Relaxed structures: Fm-3m MnO(100) on F-43m CuI(100)

2 cells of MnO(100) on 2 of CuI(100), with [011] along [001]; the film is strained by −2.8% and −4.7% in the plane and +4.2% along its normal. The learned potential PET-MAD placed the film on the substrate, for up to three pairs of terminations. DFT then relaxed up to 6 Å on each side of the interface, with the rest of the substrate held and the rest of the film rigid, and the same atoms of each slab alone.

The interface (14 Cu, 14 I, 36 Mn and 36 O atoms), relaxed in r2SCAN+rVV10:
100
Lattice="4.2321 4.2321 0 -4.2321 4.2321 0 0 0 53.76" pbc="T T F"
I -0.122 2.044 7.102
I 0.114 6.283 7.114
Cu 2.108 2.864 7.913
Cu 0.019 4.154 8.597
Cu -0.026 8.394 8.604
I -2.119 4.219 10.203
I 2.112 4.225 10.259
Cu -2.116 2.116 11.727
Cu 2.116 2.116 11.727
I 0 2.116 13.223
I 0 6.348 13.223
Cu 0 0 14.719
Cu 0 4.232 14.719
I -2.116 4.232 16.216
I 2.116 4.232 16.216
Cu -2.116 2.116 17.712
Cu 2.116 2.116 17.712
I 0 2.116 19.208
I 0 6.348 19.208
Cu 0 0 20.704
Cu 0 4.232 20.704
I -2.112 4.233 22.189
I 2.109 4.232 22.189
Cu 2.112 2.116 23.677
Cu 2.11 6.348 23.676
I -0.007 2.01 25.168
I -0.006 6.464 25.168
Cu -0.029 4.237 26.325
Mn -0.029 2.078 28.294
O -0.038 4.234 28.305
Mn -0.034 6.383 28.297
O 2.077 2.12 28.385
Mn -2.18 4.232 28.368
Mn 2.112 4.227 28.368
O 4.192 4.237 28.405
O 2.076 6.354 28.385
O -0.082 2.171 30.643
Mn 2.037 2.163 30.606
O -2.187 4.277 30.607
O 2.028 4.277 30.607
Mn 4.15 4.277 30.633
O -0.082 6.387 30.643
Mn 2.038 6.394 30.603
Mn -0.083 4.277 30.661
Mn -0.124 2.205 32.916
O 1.991 2.206 32.932
Mn -2.244 4.322 32.93
O -0.123 4.322 32.918
Mn 1.992 4.322 32.929
O 4.108 4.323 32.922
Mn -0.124 6.44 32.917
O 1.991 6.439 32.932
O -0.169 2.25 35.213
Mn 1.948 2.25 35.213
O -2.285 4.366 35.213
Mn -0.169 4.366 35.213
O 1.948 4.366 35.213
Mn 4.064 4.366 35.213
O -0.169 6.482 35.213
Mn 1.948 6.482 35.213
Mn -0.212 2.293 37.503
O 1.904 2.293 37.503
Mn -2.328 4.409 37.503
O -0.212 4.409 37.503
Mn 1.904 4.409 37.503
O 4.02 4.409 37.503
Mn -0.212 6.525 37.503
O 1.904 6.525 37.503
O -0.255 2.336 39.792
Mn 1.861 2.336 39.792
O -2.371 4.452 39.792
Mn -0.255 4.452 39.792
O 1.861 4.452 39.792
Mn 3.977 4.452 39.792
O -0.255 6.568 39.792
Mn 1.861 6.568 39.792
Mn -0.298 2.379 42.082
O 1.818 2.379 42.082
Mn -2.414 4.495 42.082
O -0.298 4.495 42.082
Mn 1.818 4.495 42.082
O 3.934 4.495 42.082
Mn -0.298 6.611 42.082
O 1.818 6.611 42.082
O -0.341 2.422 44.371
Mn 1.775 2.422 44.371
O -2.457 4.538 44.371
Mn -0.341 4.538 44.371
O 1.775 4.538 44.371
Mn 3.891 4.539 44.371
O -0.341 6.655 44.371
Mn 1.775 6.655 44.371
Mn -0.384 2.466 46.661
O 1.732 2.466 46.661
Mn -2.5 4.582 46.661
O -0.384 4.582 46.661
Mn 1.732 4.582 46.661
O 3.848 4.582 46.661
Mn -0.384 6.698 46.661
O 1.732 6.698 46.661

The strained slab of Fm-3m MnO(100) alone (36 Mn and 36 O atoms), relaxed in r2SCAN+rVV10:
72
Lattice="4.2321 4.2321 0 -4.2321 4.2321 0 0 0 32" pbc="T T F"
Mn -0.036 2.115 6.858
O 2.072 2.122 6.852
Mn -2.152 4.231 6.858
O -0.044 4.238 6.852
Mn 2.08 4.231 6.858
O 4.189 4.238 6.852
Mn -0.036 6.347 6.858
O 2.072 6.354 6.852
O -0.081 2.159 9.113
Mn 2.035 2.16 9.109
O -2.197 4.276 9.113
Mn -0.081 4.276 9.109
O 2.035 4.276 9.113
Mn 4.151 4.276 9.109
O -0.081 6.392 9.113
Mn 2.035 6.392 9.109
Mn -0.125 2.204 11.415
O 1.992 2.204 11.416
Mn -2.241 4.32 11.415
O -0.124 4.32 11.416
Mn 1.992 4.32 11.415
O 4.108 4.32 11.416
Mn -0.125 6.436 11.415
O 1.992 6.436 11.416
O -0.168 2.249 13.71
Mn 1.948 2.249 13.71
O -2.284 4.365 13.71
Mn -0.168 4.365 13.71
O 1.948 4.365 13.71
Mn 4.064 4.365 13.71
O -0.168 6.481 13.71
Mn 1.948 6.481 13.71
Mn -0.211 2.292 16
O 1.905 2.292 16
Mn -2.327 4.408 16
O -0.211 4.408 16
Mn 1.905 4.408 16
O 4.021 4.408 16
Mn -0.211 6.524 16
O 1.905 6.524 16
O -0.254 2.335 18.29
Mn 1.862 2.335 18.29
O -2.37 4.451 18.29
Mn -0.254 4.451 18.29
O 1.862 4.451 18.29
Mn 3.978 4.451 18.29
O -0.254 6.567 18.29
Mn 1.862 6.567 18.29
Mn -0.298 2.378 20.579
O 1.819 2.378 20.579
Mn -2.413 4.494 20.579
O -0.298 4.494 20.579
Mn 1.819 4.494 20.579
O 3.935 4.494 20.579
Mn -0.297 6.61 20.579
O 1.819 6.61 20.579
O -0.341 2.421 22.869
Mn 1.775 2.421 22.869
O -2.457 4.537 22.869
Mn -0.341 4.537 22.869
O 1.775 4.537 22.869
Mn 3.891 4.537 22.869
O -0.341 6.654 22.869
Mn 1.775 6.654 22.869
Mn -0.384 2.465 25.158
O 1.732 2.465 25.158
Mn -2.5 4.581 25.158
O -0.384 4.581 25.158
Mn 1.732 4.581 25.158
O 3.848 4.581 25.158
Mn -0.384 6.697 25.158
O 1.732 6.697 25.158

The interface (14 Cu, 14 I, 36 Mn and 36 O atoms), relaxed in r2SCAN+rVV10:
100
Lattice="4.2321 4.2321 0 -4.2321 4.2321 0 0 0 57.6" pbc="T T F"
I -0.016 2.108 7.252
Cu -0.004 0.801 9.355
Cu -0.004 3.424 9.35
I -2.119 4.234 10.572
I 2.111 4.23 10.572
Cu -2.106 6.347 12.078
Cu 2.11 6.347 12.074
I 0 2.116 13.578
I 0 6.348 13.578
Cu 0 0 15.074
Cu 0 4.232 15.074
I -2.116 4.232 16.57
I 2.116 4.232 16.57
Cu -2.116 2.116 18.066
Cu 2.116 2.116 18.066
I 0 2.116 19.563
I 0 6.348 19.563
Cu 0 0 21.059
Cu 0 4.232 21.059
I -2.116 4.232 22.555
I 2.116 4.232 22.555
Cu 2.117 2.116 24.053
Cu 2.111 6.342 24.062
I 0.003 2.127 25.563
I -0.007 6.36 25.567
Cu -0.844 4.262 26.744
Cu -3.399 4.266 26.751
I -2.118 4.037 28.876
O -0.103 0.371 32.044
Mn -0.092 2.48 32.032
O 2.016 2.492 32.045
Mn -2.209 4.6 32.02
O -0.096 4.603 32.048
Mn 2.023 4.596 32.04
Mn -0.093 6.712 32.031
O -2.216 2.482 32.064
Mn -0.14 0.412 34.299
Mn -2.257 2.529 34.298
O -0.139 2.527 34.313
Mn 1.975 2.527 34.3
O -2.257 4.645 34.311
Mn -0.142 4.644 34.3
O 1.976 4.642 34.316
O -0.141 6.76 34.313
O -0.184 0.456 36.611
O -2.3 2.572 36.609
Mn -0.184 2.571 36.604
O 1.932 2.572 36.611
Mn -2.3 4.688 36.605
O -0.184 4.688 36.61
Mn 1.932 4.687 36.603
Mn -0.184 6.804 36.604
Mn -0.228 0.499 38.897
Mn -2.344 2.615 38.897
O -0.228 2.615 38.897
Mn 1.889 2.615 38.897
O -2.344 4.731 38.897
Mn -0.228 4.731 38.897
O 1.889 4.731 38.897
O -0.228 6.847 38.897
O -0.271 0.542 41.186
O -2.387 2.658 41.186
Mn -0.271 2.658 41.186
O 1.845 2.658 41.186
Mn -2.387 4.774 41.186
O -0.271 4.774 41.186
Mn 1.845 4.774 41.186
Mn -0.271 6.891 41.186
Mn -0.314 0.585 43.476
Mn -2.43 2.701 43.476
O -0.314 2.701 43.476
Mn 1.802 2.701 43.476
O -2.43 4.818 43.476
Mn -0.314 4.818 43.476
O 1.802 4.818 43.476
O -0.314 6.934 43.476
O -0.357 0.629 45.765
O -2.473 2.745 45.765
Mn -0.357 2.745 45.765
O 1.759 2.745 45.765
Mn -2.473 4.861 45.765
O -0.357 4.861 45.765
Mn 1.759 4.861 45.765
Mn -0.357 6.977 45.765
Mn -0.4 0.672 48.055
Mn -2.516 2.788 48.055
O -0.4 2.788 48.055
Mn 1.716 2.788 48.055
O -2.516 4.904 48.055
Mn -0.4 4.904 48.055
O 1.716 4.904 48.055
O -0.4 7.02 48.055
O -0.443 0.715 50.344
O -2.559 2.831 50.344
Mn -0.443 2.831 50.344
O 1.673 2.831 50.344
Mn -2.559 4.947 50.344
O -0.443 4.947 50.344
Mn 1.673 4.947 50.344
Mn -0.443 7.063 50.344
